Relaxed point defects in WMo3 (Fm-3m)

Each is one defect in a periodic cell, named by the atoms that it adds and removes. Nearby atoms may have rearranged, and its site needn't be the most stable one. Unless it was free, the lattice is the bulk crystal's, which may come from another functional.

Ti in place of one Mo atom (Mo47TiW16), relaxed in r2SCAN:
64
Lattice="-6.3106 6.3106 -6.3106 6.3106 6.3106 -6.3106 6.3106 -6.3106 -6.3106" pbc="T T T"
Mo 4.737 4.735 -17.351
Mo 3.16 3.158 -15.775
W 6.315 3.157 -15.775
W 3.159 6.313 -15.775
Mo 1.582 1.58 -14.2
Mo 4.737 1.58 -14.2
Mo 7.892 1.582 -14.197
Mo 1.582 4.735 -14.2
Mo 4.737 4.735 -14.2
Mo 1.584 7.891 -14.198
W 0.004 0.002 -12.62
W 6.315 0.002 -12.62
Mo 9.47 0.003 -12.619
Mo 0.002 3.158 -12.621
W 3.159 3.157 -12.609
Mo 6.315 3.158 -12.621
W 0.004 6.313 -12.62
Mo 3.16 6.314 -12.621
Mo 0.005 9.468 -12.619
Mo 1.582 -1.578 -11.042
Mo 4.737 -1.578 -11.042
Mo 7.892 -1.575 -11.04
Mo -1.576 1.58 -11.042
Mo 1.576 1.574 -11.048
Mo 4.743 1.574 -11.048
Mo 7.894 1.58 -11.042
Mo -1.576 4.735 -11.042
Mo 1.576 4.741 -11.048
Mo 4.743 4.741 -11.048
Mo -1.574 7.891 -11.04
Mo 1.582 7.893 -11.042
Mo 3.16 -3.153 -9.464
W 6.315 -3.153 -9.465
Mo 0.002 0.001 -9.464
W 3.159 0.013 -9.465
Mo 6.315 0.001 -9.464
Mo -3.151 3.158 -9.464
W 0.015 3.157 -9.465
Ti 3.159 3.157 -9.465
W 6.303 3.157 -9.465
W -3.152 6.313 -9.465
Mo 0.002 6.314 -9.464
W 3.159 6.302 -9.465
Mo 4.737 -4.729 -7.887
Mo 1.582 -1.578 -7.887
Mo 4.737 -1.578 -7.887
Mo -1.576 1.58 -7.887
Mo 1.576 1.574 -7.881
Mo 4.743 1.574 -7.881
Mo -4.727 4.735 -7.887
Mo -1.576 4.735 -7.887
Mo 1.576 4.741 -7.881
Mo 4.743 4.741 -7.881
W 3.159 -3.153 -6.309
W 0.004 0.002 -6.309
Mo 3.16 0.001 -6.308
W -3.152 3.157 -6.309
Mo 0.002 3.158 -6.308
W 3.159 3.157 -6.32
Mo -3.151 6.312 -6.31
Mo 1.584 -1.576 -4.731
Mo -1.574 1.582 -4.731
Mo 1.582 1.58 -4.729
Mo 0.005 0.003 -3.154

One W vacancy (Mo48W15), relaxed in r2SCAN:
63
Lattice="-6.3106 6.3106 -6.3106 6.3106 6.3106 -6.3106 6.3106 -6.3106 -6.3106" pbc="T T T"
Mo 4.749 4.747 -17.365
Mo 3.159 3.158 -15.775
W 6.315 3.162 -15.779
W 3.163 6.313 -15.779
Mo 1.57 1.568 -14.186
Mo 4.739 1.581 -14.199
Mo 7.89 1.581 -14.199
Mo 1.583 4.738 -14.199
Mo 4.736 4.734 -14.195
Mo 1.583 7.888 -14.199
Mo 3.123 0.002 -12.62
W 6.315 0.002 -12.62
Mo 9.506 0.002 -12.62
Mo 0.004 3.121 -12.62
W 3.155 3.153 -12.62
Mo 6.315 3.158 -12.62
W 0.004 6.313 -12.62
Mo 3.159 6.313 -12.62
Mo 0.004 9.504 -12.62
Mo 1.57 -1.564 -11.054
Mo -1.562 1.568 -11.054
Mo 1.57 1.568 -11.054
Mo 4.739 -1.577 -11.041
Mo 7.89 -1.577 -11.041
Mo 4.739 1.581 -11.041
Mo 7.89 1.581 -11.041
Mo -1.575 4.737 -11.041
Mo 1.583 4.738 -11.041
Mo 4.736 4.734 -11.044
Mo -1.575 7.888 -11.041
Mo 1.583 7.888 -11.041
Mo 3.159 -3.153 -9.464
W 6.315 -3.157 -9.46
Mo 0.004 0.002 -9.5
W 3.155 0.002 -9.469
Mo 6.315 0.002 -9.465
Mo -3.151 3.158 -9.465
W 0.004 3.153 -9.469
Mo 3.159 3.157 -9.464
W 6.315 3.162 -9.46
W -3.155 6.313 -9.46
Mo 0.004 6.313 -9.465
W 3.163 6.313 -9.46
Mo 4.749 -4.743 -7.875
Mo 1.583 -1.577 -7.885
Mo 4.736 -1.573 -7.888
Mo -1.575 1.581 -7.885
Mo 1.583 1.581 -7.885
Mo 4.736 1.577 -7.888
Mo -4.741 4.747 -7.875
Mo -1.571 4.734 -7.888
Mo 1.579 4.734 -7.888
Mo 4.749 4.747 -7.875
W 3.164 -3.157 -6.309
W 0.004 0.002 -6.309
Mo 3.159 0.002 -6.309
W -3.155 3.162 -6.309
Mo 0.004 3.158 -6.309
W 3.164 3.162 -6.309
Mo 1.583 -1.577 -4.734
Mo -1.575 1.581 -4.734
Mo 1.583 1.581 -4.734
Mo 0.004 0.002 -3.118
